Relaxed crystal structures

NaPt2Te3 (P-3m1), relaxed in r2SCAN+rVV10:
{"group": "P-3m1", "cell": {"a": 7.971, "c": 5.743}, "sites": [["Pt", "1a", 0, 0, 0], ["Pt", "3e", 0.5, 0, 0], ["Na", "2d", "1/3", "2/3", 0.3253], ["Te", "6i", 0.1716, 0.8284, 0.772]]}
